Relaxed surfaces of CsBe6Si9P15 (Cm)

Miller indices refer to the conventional cell with roughly a = 86.2 Å, b = 3.6 Å, c = 7.3 Å, beta = 92.4°. A slab's termination, or an adsorbate's site, needn't be the most stable one. Unless it was free, the lattice is the bulk crystal's, which may come from another functional.

A (71-1) slab (48 Be, 8 Cs, 120 P and 72 Si atoms), relaxed in r2SCAN+rVV10 with the first 102 atoms held:
248
Lattice="8.1212 0 0 0.9336 44.306 0 0 0 29.9653" pbc="T T F"
Si 7.227 13.531 12.386
Si 8.103 40.671 12.411
P 6.47 36.847 12.512
Be 5.676 43.337 12.591
Si 3.997 22.363 12.72
P 4.043 39.341 12.734
Si 2.315 1.694 12.772
Si 1.584 25.066 12.898
P 1.615 42.176 12.873
Be 8.01 4.36 12.953
P 6.376 0.364 13.096
Si 5.582 7.022 13.134
Cs 8.056 20.909 13.072
Be 7.264 27.723 13.074
P 3.948 3.2 13.234
Be 3.157 9.689 13.315
P 5.714 23.737 13.257
Si 4.838 30.393 13.254
P 3.204 26.584 13.351
Be 2.409 33.058 13.434
P 1.521 5.695 13.457
Si 0.727 12.34 13.498
P 7.213 8.529 13.595
P 6.332 15.238 13.577
P 0.774 29.062 13.575
Si 8.104 35.722 13.614
P 6.47 31.9 13.715
P 4.788 11.024 13.818
Cs 3.995 18.056 13.766
Be 5.676 38.388 13.795
Si 2.348 13.908 13.939
P 4.042 34.392 13.938
Si 3.249 41.052 13.976
Si 8.054 16.6 14.119
P 1.615 37.228 14.077
Be 8.943 43.717 14.156
Si 5.582 2.075 14.337
P 7.309 39.721 14.299
Si 4.822 25.443 14.45
P 4.882 42.557 14.438
Be 3.154 4.74 14.517
P 3.203 21.457 14.597
Be 2.409 28.117 14.635
P 1.521 0.744 14.661
Si 0.727 7.406 14.698
P 0.693 24.098 14.742
P 7.215 3.58 14.8
Si 8.102 30.773 14.817
Be 6.419 10.069 14.878
P 6.47 26.938 14.922
P 4.788 6.072 15.022
Be 5.676 33.441 14.998
Si 3.994 12.742 15.058
P 4.045 29.443 15.143
P 2.362 8.91 15.162
P 1.655 15.639 15.227
Si 3.248 36.103 15.179
P 1.615 32.277 15.281
P 8.054 11.389 15.387
P 7.261 18.269 15.371
Be 0.821 38.769 15.36
Si 5.639 14.292 15.516
P 7.31 34.773 15.503
Si 6.515 41.432 15.541
P 4.882 37.608 15.642
Be 4.088 44.098 15.721
Si 2.409 23.124 15.85
Si 0.727 2.455 15.902
P 2.455 40.102 15.864
Si 8.118 25.827 16.028
P 8.149 42.938 16.003
Be 6.422 5.121 16.083
P 4.788 1.126 16.225
Cs 6.468 21.67 16.202
Be 5.676 28.484 16.203
Si 3.994 7.783 16.264
P 2.36 3.961 16.364
Be 1.569 10.451 16.445
P 4.126 24.498 16.386
Si 3.25 31.154 16.384
P 1.615 27.345 16.48
P 8.054 6.456 16.586
Si 7.26 13.101 16.628
Be 0.821 33.819 16.563
P 5.625 9.29 16.725
P 4.744 15.999 16.707
P 7.307 29.824 16.705
Si 6.516 36.484 16.744
P 4.882 32.662 16.845
P 3.2 11.786 16.948
Cs 2.407 18.817 16.896
Be 4.088 39.149 16.925
Si 0.76 14.669 17.069
P 2.454 35.153 17.067
Si 1.661 41.813 17.105
Si 6.466 17.362 17.249
P 8.149 37.989 17.207
Be 6.421 0.172 17.286
P 5.721 40.482 17.429
Si 3.994 2.836 17.467
Si 3.234 26.204 17.579
P 3.294 43.318 17.568
P 4.005 22.86 8.115
P 1.668 25.46 8.542
P 7.356 28.089 8.668
Cs 1.325 20.646 8.807
Si 7.756 24.754 8.766
Be 6.236 26.398 8.797
P 5.008 30.828 8.883
P 2.503 33.405 9.034
Si 3 30.077 9.085
Be 1.428 31.681 9.167
P 8.267 36.152 9.249
Si 6.263 35.391 9.45
P 5.757 38.727 9.399
Be 4.692 36.995 9.534
Si 5.345 21.943 9.565
Si 3.23 24.259 9.643
P 3.398 41.472 9.617
Cs 5.408 16.343 9.782
Be 0.734 27.065 9.826
Si 1.392 40.71 9.809
P 9.013 44.051 9.76
Si 1.291 11.907 9.892
Be 7.943 42.32 9.899
P 5.729 2.498 9.978
Si 6.476 29.563 10.034
P 3.223 5.087 10.11
P 5.94 19.88 10.109
Si 3.724 1.736 10.173
P 7.274 23.029 10.216
P 4.783 25.849 10.231
Be 4.007 32.377 10.186
Be 2.157 3.352 10.266
P 8.143 13.887 10.326
P 0.865 7.838 10.362
P 2.439 28.348 10.445
Si 1.613 34.878 10.391
Si 6.988 7.054 10.533
P 6.488 10.452 10.503
Be 5.445 8.682 10.613
P 1.845 17.599 10.62
P 8.07 31.129 10.589
Be 7.254 37.693 10.556
P 5.714 33.655 10.804
Si 4.865 40.194 10.758
Be 2.391 43.02 10.915
P 3.208 36.442 10.951
Si 7.195 1.216 11.119
Si 3.263 12.564 11.124
Si 1.354 15.525 11.104
P 4.202 20.738 11.145
P 0.841 38.978 11.165
Be 4.712 4.043 11.274
P 6.455 41.771 11.317
Si 6.401 24.753 11.373
P 3.165 0.004 11.521
Si 2.345 6.546 11.485
Be 4.031 27.397 11.511
Be 7.933 9.324 11.644
P 2.307 23.347 11.573
P 0.666 2.795 11.678
Si 1.574 30.02 11.709
Si 5.489 11.911 11.846
P 8.098 26.221 11.792
P 6.424 5.328 11.879
P 8.205 17.203 11.922
Be 7.311 32.696 11.866
P 3.938 8.137 12.026
P 5.664 28.706 12.012
P 1.66 10.894 12.093
P 3.212 14.65 12.054
P 3.233 31.539 12.144
Si 4.835 35.325 12.059
Be 2.438 38.009 12.22
P 0.806 34.033 12.373
Be 1.559 5.492 17.619
P 8.081 1.477 17.736
Si 7.256 8.163 17.805
P 1.579 22.327 17.811
Be 0.758 28.919 17.837
P 5.601 4.317 18.044
Be 4.849 10.855 17.995
P 7.314 25.015 18.043
P 4.785 27.733 18.035
Si 6.42 31.396 17.968
P 3.222 6.795 18.091
Si 2.457 13.515 18.235
Be 4.028 34.245 18.183
Si 1.563 36.72 18.331
P 0.755 9.63 18.374
P 8.203 16.4 18.355
P 2.458 30.309 18.373
P 7.933 32.999 18.404
P 6.499 12.186 18.504
Be 7.294 39.572 18.544
P 5.831 19.061 18.568
Si 1.261 24.321 18.63
P 5.714 35.642 18.735
Si 4.83 42.049 18.69
Si 4.153 15.069 18.77
Si 6.715 27.044 18.798
P 3.073 38.325 18.771
Be 1.515 0.587 18.901
Si 7.192 3.029 19.046
Be 4.327 29.496 19.039
Si 1.742 32.308 19.126
P 8.981 40.963 19.093
P 6.345 43.65 19.132
Be 4.774 5.927 19.295
Si 2.357 8.37 19.399
Be 7.57 34.798 19.386
P 3.193 1.975 19.455
P 0.569 4.649 19.475
Si 5.004 37.638 19.494
Be 8.062 11.213 19.636
Cs 4.776 22.787 19.569
P 2.624 25.624 19.649
Be 2.715 40.127 19.748
P 6.474 7.282 19.789
P 3.896 9.956 19.835
P 7.71 28.687 19.807
Si 8.275 42.957 19.849
Si 5.827 13.827 19.93
P 6.069 30.263 19.905
Be 5.056 1.145 20.107
P 1.653 12.499 20.137
P 3.389 16.809 20.086
P 2.798 33.93 20.081
Si 2.503 3.982 20.2
Si 5.45 17.646 20.189
P 1.204 35.541 20.245
Si 7.497 15.462 20.318
Be 0.203 6.454 20.439
P 6.065 39.261 20.443
Cs 0.858 19.338 20.469
Si 5.834 9.292 20.56
P 4.471 40.871 20.605
Be 3.565 11.788 20.749
P 0.293 0.261 20.797
P 6.827 1.868 20.959
Si 1.455 14.539 21.025
P 3.545 5.6 21.172
P 1.956 7.2 21.305
P 6.907 10.849 21.55
Si 3.566 15.128 21.637
P 5.312 12.507 21.698
P 6.749 16.986 21.773

A (712) slab (60 Be, 10 Cs, 150 P and 90 Si atoms), relaxed in r2SCAN+rVV10 with the first 115 atoms held:
310
Lattice="10.2297 0 0 -2.6977 44.2488 0 0 0 28.8192" pbc="T T F"
P 5.908 16.829 12.224
P 2.021 33.286 12.194
P 7.135 33.287 12.193
Si 3.386 6.123 12.309
Si 8.501 6.119 12.308
Cs 0.793 16.996 12.265
P -0.567 22.794 12.263
P 4.68 22.764 12.39
Si -1.834 39.869 12.443
Si 3.281 39.869 12.443
Si 2.099 12.738 12.576
Si 7.194 12.742 12.557
Si 0.758 29.368 12.576
Si 5.876 29.368 12.578
P 4.682 2.188 12.688
P 9.798 2.187 12.689
P -0.537 35.935 12.823
P 4.578 35.935 12.823
Be 0.827 8.6 12.896
Be 5.945 8.599 12.899
P 2.056 25.449 12.96
P 7.171 25.422 12.954
Be 0.724 42.348 13.032
Be 5.839 42.348 13.032
P 2.125 4.495 13.237
P 7.24 4.492 13.236
Si 4.647 15.244 13.162
Be -1.798 31.848 13.166
Be 3.317 31.845 13.165
Si 0.795 21.308 13.291
P 2.02 38.241 13.37
P 7.135 38.242 13.371
Si 3.385 11.064 13.483
Si 8.501 11.085 13.488
P -0.503 27.741 13.503
P 4.616 27.74 13.506
Si 0.864 0.575 13.62
Si 5.979 0.576 13.62
Si 0.76 34.323 13.754
Si 5.874 34.323 13.754
P -0.434 7.143 13.864
P 4.684 7.143 13.867
Si 3.342 23.824 13.877
Si 8.479 23.819 13.899
P -0.537 40.89 14
P 4.578 40.89 14
P 0.758 13.801 14.062
P 2.056 30.387 14.133
P 7.171 30.391 14.134
Be 3.421 3.054 14.208
Be 8.537 3.054 14.209
P 6.013 13.769 14.196
Cs 4.648 19.557 14.188
P -0.466 19.724 14.228
Be -1.798 36.801 14.343
Be 3.317 36.802 14.343
P 2.125 9.435 14.41
P 7.24 9.451 14.414
Be 0.795 26.307 14.478
Be 5.91 26.294 14.475
P 2.021 43.197 14.548
P 7.135 43.196 14.547
P 3.386 16.238 14.712
P -0.501 32.695 14.682
P 4.613 32.696 14.681
Si 0.864 5.532 14.797
Si 5.979 5.528 14.796
Cs 8.502 16.405 14.753
P 7.141 22.203 14.751
P 2.158 22.173 14.877
Si 0.76 39.278 14.931
Si 5.875 39.278 14.931
Si 4.672 12.151 15.045
Si -0.423 12.147 15.064
Si 3.354 28.777 15.066
Si 8.466 28.777 15.064
P 2.16 1.597 15.176
P 7.276 1.596 15.177
P 2.056 35.345 15.311
P 7.171 35.344 15.311
Be 3.423 8.008 15.387
Be 8.535 8.009 15.384
P 4.649 24.831 15.442
P -0.465 24.858 15.448
Be -1.798 41.757 15.52
Be 3.317 41.757 15.519
Si 2.125 14.653 15.65
P 4.718 3.901 15.724
P 9.833 3.904 15.725
Be 0.796 31.254 15.653
Be 5.91 31.257 15.654
Si 8.504 20.717 15.779
P -0.501 37.651 15.858
P 4.614 37.651 15.859
Si 0.864 10.473 15.97
Si 5.979 10.494 15.976
P 2.094 27.149 15.994
P 7.205 27.15 15.991
Si 0.76 44.233 16.108
Si 5.875 44.233 16.108
Si -1.762 33.732 16.242
Si 3.353 33.732 16.242
P 2.162 6.552 16.355
P 7.274 6.552 16.352
Si 0.82 23.233 16.365
Si 5.958 23.229 16.387
P 8.466 13.21 16.55
P 2.056 40.299 16.488
P 7.171 40.299 16.488
P -0.465 29.796 16.621
P 4.65 29.8 16.622
Be 0.9 2.463 16.696
Be 6.015 2.463 16.697
P 3.492 13.178 16.684
Cs 2.127 18.966 16.676
P 2.73 6.105 8.365
P 7.628 39.983 8.51
P 0.058 29.672 8.551
P 7.944 6.063 8.677
P 4.224 7.753 8.731
Cs -0.048 20.847 8.707
P 5.195 29.397 8.675
P 2.591 39.805 8.665
Si 2.42 12.81 8.833
Si 3.483 24.954 8.825
Be 2.576 33.094 8.844
P -1.028 41.535 8.942
P 9.283 7.677 9.023
P 6.241 14.498 8.983
Si 5.016 23.222 8.981
P 6.68 31.047 9.018
Si 5.286 2.354 9.15
P 0.093 15.872 9.056
P 3.999 41.419 9.058
Cs 3.783 17.337 9.232
P 4.525 21.13 9.217
P 1.772 31.127 9.173
Si 5.104 36.068 9.168
Si 0.198 2.329 9.252
Si 7.676 25.894 9.294
Si 1.099 34.672 9.254
Be 8.775 4.104 9.362
Be 3.519 4.301 9.353
P 7.251 10.918 9.4
P 4.654 0.245 9.495
P 9.786 0.237 9.517
P 2.104 10.76 9.51
Si 8.015 13.013 9.468
Si 0.1 13.641 9.504
Be 3.403 37.916 9.475
P 8.631 17.015 9.63
Be 5.974 27.605 9.617
P -0.813 33.766 9.619
P 7.137 23.655 9.68
Be 0.533 27.958 9.748
P 4.504 33.857 9.662
Be -2.116 38.312 9.681
Si 0.982 6.602 9.784
Si 5.94 6.728 9.821
P 1.924 23.501 9.759
Si 0.706 40.435 9.938
Si 5.878 40.424 9.934
Si 4.526 13.276 9.951
Si -1.745 30.068 10.02
P 2.185 2.816 10.147
P 7.273 2.789 10.133
Si 3.465 29.904 10.106
P 7.082 36.501 10.21
Be 3.39 9.063 10.309
P -0.525 26.138 10.315
P 1.977 36.466 10.334
Be 8.414 9.275 10.369
P 4.637 26.1 10.471
Be -1.862 42.91 10.467
Be 3.191 42.946 10.473
Be 5.879 32.356 10.619
Si 7.142 15.685 10.741
Be 0.751 32.426 10.661
P 4.789 5.06 10.845
Si 3.176 21.956 10.835
P -0.303 5.048 10.871
Si 0.728 11.725 10.948
P -0.483 38.76 10.926
Si 5.819 11.616 10.968
P 4.665 38.77 10.967
Si 3.39 1.12 11.093
Si 8.491 1.118 11.098
P 2.131 28.315 11.055
P 7.307 28.37 11.079
Si -1.85 34.911 11.248
Si 3.311 34.887 11.31
P 2.071 7.765 11.392
P 7.185 7.792 11.407
Si 0.732 24.479 11.374
Si 5.845 24.462 11.419
P 8.577 14.122 11.522
P 3.265 14.389 11.523
Cs 7.302 20.19 11.472
P 1.944 41.505 11.535
P 7.076 41.52 11.539
P 2.011 20.282 11.719
P -0.53 31.037 11.692
P 4.587 31.022 11.704
Be 0.894 3.586 11.772
Be 6.003 3.603 11.753
P 4.613 9.979 11.895
P -0.485 10.056 11.902
Be 0.747 37.345 11.89
Be 5.886 37.349 11.893
Be 3.343 26.869 12.012
Be 8.472 26.89 12.014
P -0.589 43.766 12.034
P 4.518 43.755 12.031
Be 0.805 36.252 16.84
Be 5.907 36.259 16.821
P -0.371 8.824 16.905
P 4.718 8.84 16.863
Be 8.518 25.753 16.919
P 7.307 19.181 16.956
P 4.555 21.65 17.011
Be 3.352 25.685 16.971
P -0.527 42.593 16.964
P 4.592 42.574 16.98
P 2.037 32.084 17.132
P 7.171 32.083 17.113
Si 3.444 4.888 17.249
P 0.946 15.69 17.223
Si 8.558 4.894 17.257
P -0.442 21.657 17.421
Si 3.277 38.617 17.402
Si -1.789 38.665 17.398
Si 5.927 28.19 17.507
Si 2.332 11.428 17.57
Si 7.35 11.535 17.603
Si 0.776 28.187 17.554
P 4.833 1.018 17.665
P 9.946 1.021 17.66
Cs 5.848 15.713 17.663
P 7.219 24.383 17.822
P -0.396 34.793 17.781
P 4.685 34.809 17.772
Be 6.038 7.424 17.874
Be 1.008 7.446 17.987
P 2.128 24.201 18.007
Be 0.729 41.186 17.975
Be 5.872 41.167 18.004
Si -0.237 14.034 18.094
Be 3.331 30.676 18.142
Si 5.983 20.444 18.218
Be -1.748 30.742 18.187
P 2.152 3.313 18.285
P 7.289 3.304 18.289
P 7.115 37.137 18.421
Si 8.672 9.843 18.501
P 4.579 26.629 18.495
P 2.007 37.09 18.479
Si 3.68 9.77 18.644
P -0.495 26.61 18.591
Si -1.687 43.614 18.596
Si 3.423 43.602 18.611
Si 6.005 33.181 18.706
P 4.636 5.958 18.825
P 9.702 6.016 18.844
Si 3.653 22.645 18.788
Si 0.788 33.059 18.796
Si 8.485 22.91 18.938
Be 3.244 1.493 18.961
Be 8.364 1.489 18.958
Be -2.009 35.331 19.042
P -0.705 39.834 18.979
P 4.33 39.826 18.984
P 1.046 12.431 19.093
P 7.121 29.243 19.148
Be 3.08 35.227 19.088
Be 0.437 24.77 19.243
P 1.783 29.337 19.194
P 7.079 8.577 19.434
P 6.124 12.187 19.446
Be 6.036 25.22 19.372
Si 3.699 28.441 19.548
P 1.682 42.474 19.529
P 6.811 42.484 19.533
Si 1.355 5.053 19.579
P 2.053 8.544 19.573
P 4.451 19.352 19.562
Si 7.743 27.027 19.608
P 4.309 31.978 19.638
Si 6.453 4.949 19.652
Si 6.224 38.86 19.687
Be 2.895 6.713 19.76
Be 7.882 6.69 19.797
P 8.723 14.826 19.759
P -0.977 32.03 19.817
P 2.994 20.763 19.942
Si 1.082 38.702 19.921
Be 2.422 40.503 19.91
Be 7.644 40.546 19.891
Si 8.217 12.732 20.025
P 6.747 21.73 19.955
Be 5.171 30.021 19.953
Si -0.397 11.052 20.129
P 0.031 43.999 20.124
P 5.152 44 20.129
P 7.685 33.641 20.177
Si 5.437 10.137 20.3
P 5.226 23.332 20.303
P 2.602 33.475 20.251
Cs 2.302 15.232 20.58
P -0.628 23.665 20.596
Cs -0.526 20.065 20.788

A (712) slab (60 Be, 10 Cs, 150 P and 90 Si atoms), relaxed in r2SCAN+rVV10 with the first 115 atoms held:
310
Lattice="10.2297 0 0 -2.6977 44.2488 0 0 0 28.8192" pbc="T T F"
P 5.908 16.829 12.224
P 2.021 33.286 12.194
P 7.135 33.287 12.193
Si 3.386 6.123 12.309
Si 8.501 6.119 12.308
Cs 0.793 16.996 12.265
P -0.567 22.794 12.263
P 4.68 22.764 12.39
Si -1.834 39.869 12.443
Si 3.281 39.869 12.443
Si 2.099 12.738 12.576
Si 7.194 12.742 12.557
Si 0.758 29.368 12.576
Si 5.876 29.368 12.578
P 4.682 2.188 12.688
P 9.798 2.187 12.689
P -0.537 35.935 12.823
P 4.578 35.935 12.823
Be 0.827 8.6 12.896
Be 5.945 8.599 12.899
P 2.056 25.449 12.96
P 7.171 25.422 12.954
Be 0.724 42.348 13.032
Be 5.839 42.348 13.032
P 2.125 4.495 13.237
P 7.24 4.492 13.236
Si 4.647 15.244 13.162
Be -1.798 31.848 13.166
Be 3.317 31.845 13.165
Si 0.795 21.308 13.291
P 2.02 38.241 13.37
P 7.135 38.242 13.371
Si 3.385 11.064 13.483
Si 8.501 11.085 13.488
P -0.503 27.741 13.503
P 4.616 27.74 13.506
Si 0.864 0.575 13.62
Si 5.979 0.576 13.62
Si 0.76 34.323 13.754
Si 5.874 34.323 13.754
P -0.434 7.143 13.864
P 4.684 7.143 13.867
Si 3.342 23.824 13.877
Si 8.479 23.819 13.899
P -0.537 40.89 14
P 4.578 40.89 14
P 0.758 13.801 14.062
P 2.056 30.387 14.133
P 7.171 30.391 14.134
Be 3.421 3.054 14.208
Be 8.537 3.054 14.209
P 6.013 13.769 14.196
Cs 4.648 19.557 14.188
P -0.466 19.724 14.228
Be -1.798 36.801 14.343
Be 3.317 36.802 14.343
P 2.125 9.435 14.41
P 7.24 9.451 14.414
Be 0.795 26.307 14.478
Be 5.91 26.294 14.475
P 2.021 43.197 14.548
P 7.135 43.196 14.547
P 3.386 16.238 14.712
P -0.501 32.695 14.682
P 4.613 32.696 14.681
Si 0.864 5.532 14.797
Si 5.979 5.528 14.796
Cs 8.502 16.405 14.753
P 7.141 22.203 14.751
P 2.158 22.173 14.877
Si 0.76 39.278 14.931
Si 5.875 39.278 14.931
Si 4.672 12.151 15.045
Si -0.423 12.147 15.064
Si 3.354 28.777 15.066
Si 8.466 28.777 15.064
P 2.16 1.597 15.176
P 7.276 1.596 15.177
P 2.056 35.345 15.311
P 7.171 35.344 15.311
Be 3.423 8.008 15.387
Be 8.535 8.009 15.384
P 4.649 24.831 15.442
P -0.465 24.858 15.448
Be -1.798 41.757 15.52
Be 3.317 41.757 15.519
Si 2.125 14.653 15.65
P 4.718 3.901 15.724
P 9.833 3.904 15.725
Be 0.796 31.254 15.653
Be 5.91 31.257 15.654
Si 8.504 20.717 15.779
P -0.501 37.651 15.858
P 4.614 37.651 15.859
Si 0.864 10.473 15.97
Si 5.979 10.494 15.976
P 2.094 27.149 15.994
P 7.205 27.15 15.991
Si 0.76 44.233 16.108
Si 5.875 44.233 16.108
Si -1.762 33.732 16.242
Si 3.353 33.732 16.242
P 2.162 6.552 16.355
P 7.274 6.552 16.352
Si 0.82 23.233 16.365
Si 5.958 23.229 16.387
P 8.466 13.21 16.55
P 2.056 40.299 16.488
P 7.171 40.299 16.488
P -0.465 29.796 16.621
P 4.65 29.8 16.622
Be 0.9 2.463 16.696
Be 6.015 2.463 16.697
P 3.492 13.178 16.684
Cs 2.127 18.966 16.676
P 2.741 6.097 8.399
P 7.628 39.983 8.507
P 7.932 6.071 8.64
P 0.058 29.672 8.552
Cs -0.024 20.824 8.695
P 5.195 29.396 8.676
P 2.595 39.805 8.677
P 4.221 7.74 8.755
Si 2.423 12.809 8.824
Si 3.482 24.954 8.824
Be 2.577 33.094 8.844
P -1.027 41.541 8.932
P 9.291 7.688 8.984
P 6.241 14.496 8.985
Si 5.015 23.221 8.98
P 6.68 31.047 9.018
P 0.092 15.873 9.057
P 4 41.42 9.056
Si 0.19 2.336 9.235
Si 5.287 2.357 9.164
Cs 3.788 17.322 9.225
P 4.526 21.129 9.218
P 1.772 31.127 9.174
Si 5.105 36.067 9.169
Si 7.675 25.893 9.296
Si 1.099 34.672 9.253
Be 8.76 4.126 9.36
Be 3.538 4.275 9.353
P 7.255 10.916 9.4
P 4.653 0.248 9.499
P 9.787 0.239 9.515
P 2.105 10.763 9.512
Si 8.016 13.011 9.47
Si 0.1 13.64 9.504
Be 3.408 37.91 9.474
P 8.628 17.015 9.628
Be 5.974 27.604 9.617
P -0.812 33.766 9.618
P 7.137 23.654 9.68
Be 0.533 27.958 9.748
P 4.504 33.857 9.662
Be -2.117 38.314 9.68
Si 0.962 6.614 9.789
Si 5.96 6.713 9.819
P 1.924 23.5 9.759
Si 0.702 40.44 9.938
Si 5.882 40.424 9.932
Si 4.527 13.272 9.952
Si -1.745 30.068 10.021
P 2.179 2.814 10.145
P 7.276 2.792 10.136
Si 3.465 29.903 10.107
P 7.083 36.502 10.21
Be 3.383 9.068 10.315
P -0.525 26.137 10.315
P 1.976 36.466 10.333
Be 8.424 9.259 10.362
P 4.637 26.1 10.47
Be -1.864 42.911 10.465
Be 3.192 42.946 10.473
Be 5.879 32.356 10.619
Si 7.142 15.683 10.743
Be 0.75 32.427 10.661
P 4.792 5.058 10.849
Si 3.176 21.955 10.835
P -0.307 5.048 10.869
Si 0.728 11.724 10.949
P -0.484 38.761 10.927
Si 5.822 11.614 10.966
P 4.666 38.771 10.968
Si 3.384 1.122 11.095
Si 8.493 1.118 11.096
P 2.13 28.315 11.055
P 7.306 28.37 11.079
Si -1.85 34.911 11.247
Si 3.31 34.887 11.31
P 2.068 7.764 11.395
P 7.187 7.792 11.406
Si 0.732 24.478 11.374
Si 5.845 24.462 11.419
P 8.578 14.122 11.523
P 3.266 14.388 11.523
Cs 7.304 20.187 11.467
P 1.944 41.505 11.536
P 7.077 41.52 11.539
P 2.013 20.281 11.721
P -0.53 31.037 11.692
P 4.587 31.022 11.704
Be 0.894 3.59 11.77
Be 6.004 3.602 11.756
P 4.613 9.98 11.895
P -0.487 10.055 11.901
Be 0.747 37.346 11.89
Be 5.886 37.349 11.894
Be 3.343 26.869 12.012
Be 8.472 26.89 12.015
P -0.59 43.764 12.035
P 4.519 43.756 12.031
Be 0.803 36.251 16.837
Be 5.906 36.259 16.823
P -0.369 8.822 16.904
P 4.719 8.843 16.861
Be 8.519 25.754 16.918
P 7.315 19.184 16.97
P 4.558 21.652 17.02
Be 3.353 25.683 16.97
P -0.525 42.587 16.967
P 4.591 42.577 16.978
P 2.037 32.083 17.132
P 7.17 32.084 17.113
P 0.944 15.694 17.22
Si 3.451 4.894 17.252
Si 8.554 4.89 17.26
P -0.442 21.654 17.41
Si 3.286 38.624 17.402
Si -1.797 38.66 17.395
Si 5.927 28.191 17.506
Si 2.332 11.427 17.574
Si 7.352 11.533 17.605
Cs 5.85 15.726 17.648
Si 0.775 28.184 17.556
P 4.832 1.019 17.664
P 9.949 1.019 17.661
P 7.225 24.388 17.827
P -0.395 34.792 17.781
P 4.684 34.809 17.772
Be 6.035 7.435 17.866
Be 1.005 7.453 17.981
P 2.134 24.198 18.004
Be 0.738 41.183 17.982
Be 5.869 41.171 18
Si -0.238 14.039 18.094
Be 3.331 30.674 18.142
Si 5.972 20.434 18.237
Be -1.748 30.742 18.186
P 2.155 3.312 18.283
P 7.29 3.297 18.292
P 7.114 37.135 18.426
Si 8.673 9.838 18.501
P 4.58 26.631 18.494
P 2.007 37.092 18.474
Si 3.681 9.771 18.646
P -0.51 26.612 18.593
Si -1.686 43.612 18.599
Si 3.425 43.606 18.609
Si 6.005 33.181 18.707
P 4.656 5.96 18.823
P 9.702 6.01 18.849
Si 3.641 22.623 18.808
Si 0.788 33.058 18.796
Si 8.481 22.884 18.926
Be 3.246 1.494 18.963
Be 8.367 1.488 18.958
Be -2.009 35.33 19.041
P -0.719 39.832 18.98
P 4.344 39.828 18.983
P 1.048 12.441 19.094
P 7.116 29.247 19.148
Be 3.082 35.224 19.092
Be 0.437 24.772 19.227
P 1.783 29.335 19.194
P 7.083 8.571 19.438
P 6.126 12.187 19.447
Be 6.02 25.209 19.366
P 4.418 19.307 19.511
P 1.685 42.477 19.531
P 6.81 42.483 19.533
Si 1.363 5.059 19.563
P 2.056 8.532 19.571
Si 7.734 27.038 19.625
Si 3.699 28.439 19.551
P 4.308 31.978 19.638
Si 6.456 4.928 19.674
Si 6.224 38.838 19.72
Be 2.914 6.708 19.769
Be 7.878 6.679 19.802
P 8.722 14.835 19.758
P -0.977 32.03 19.817
P 2.941 20.714 19.897
Si 1.093 38.736 19.868
Be 2.445 40.515 19.907
Be 7.629 40.543 19.894
Si 8.215 12.742 20.03
P 6.742 21.737 19.964
Be 5.169 30.021 19.955
Si -0.396 11.061 20.119
P 0.032 44 20.126
P 5.152 44 20.129
P 7.685 33.641 20.177
Si 5.443 10.133 20.296
P 5.217 23.344 20.304
P 2.602 33.473 20.252
Cs 2.415 15.224 20.522
Cs -0.615 19.835 20.55
P -0.521 23.548 20.557
